Relaxed point defects in Co3Al2Si3O12 (Ia-3d)

Each is one defect in a periodic cell, named by the atoms that it adds and removes. Nearby atoms may have rearranged, and its site needn't be the most stable one. Unless it was free, the lattice is the bulk crystal's, which may come from another functional.

One O vacancy (Al8Co12O47Si12), relaxed in r2SCAN+U:
79
Lattice="5.728 5.728 -5.728 5.728 5.728 5.728 5.728 -5.728 5.728" pbc="T T T"
O 6.837 3.455 -3.258
Co 7.161 5.717 -2.913
Al 8.588 8.584 -2.858
O 8.982 4.607 -2.281
O 5.338 5.147 -1.757
Co 5.728 2.839 -1.443
O 8.015 2.481 -1.116
O 3.446 3.262 -1.114
O 9.166 8.202 -1.103
O 7.476 6.098 -0.546
O 10.862 3.974 -0.389
Co 2.81 1.437 -0.075
Al 5.719 0.021 -0.02
Si 8.593 1.435 -0.001
Co 8.594 4.297 0.049
Al 5.737 5.699 -0.022
Al 11.454 5.728 0.005
Si 8.581 7.164 0.016
O 5.136 1.755 0.379
O 6.314 3.972 0.393
O 10.862 9.71 0.38
O 1.738 -0.38 0.577
O 7.473 0.395 0.582
O 9.71 6.131 0.593
O 9.185 2.469 1.121
Si 5.724 2.854 1.435
Co 11.445 2.866 1.442
Si 11.446 8.597 1.428
O 5.328 -0.579 1.736
O 11.066 0.588 1.742
O 11.83 5.132 1.758
O 8.974 -1.105 2.269
O 3.243 1.108 2.286
O 8.215 4.62 2.273
O 6.845 2.267 2.471
O 4.611 3.431 2.482
O 10.327 8.016 2.469
Si 7.055 5.77 2.713
Si 4.29 0.001 2.869
Co 7.163 0.025 2.857
Si 10.019 0.005 2.858
Al 8.588 2.873 2.869
Co 9.971 5.738 2.861
Si 12.886 5.728 2.86
O 6.834 -2.234 3.256
O 12.568 2.257 3.268
O 10.34 3.417 3.282
O 8.157 6.847 3.418
O 8.984 1.115 3.469
O 13.926 4.613 3.451
O 6.102 5.135 3.948
O 5.35 0.575 3.975
O 11.845 6.338 3.968
Si 5.728 -2.86 4.287
Si 11.463 2.846 4.319
Co 5.741 2.906 4.291
O 7.986 3.25 4.616
O 9.691 5.356 5.117
O 15.432 6.124 5.135
O 7.498 -0.374 5.178
O 6.316 -3.972 5.332
O 12.031 4 5.331
O 10.928 1.743 5.423
Si 8.608 -1.429 5.748
Si 8.581 4.311 5.709
Co 14.318 4.305 5.706
Co 8.548 1.443 5.756
O 6.314 1.753 6.119
O 9.743 -0.392 6.348
O 8.007 -2.477 6.848
O 13.691 2.484 6.84
O 9.175 3.273 6.83
Co 11.423 3.014 7.158
O 8.201 1.115 7.992
Co 10.091 -0.006 8.562
Al 8.591 2.863 8.588
Al 14.3 2.868 8.586
O 10.367 2.266 8.941
Al 11.448 0.003 11.432
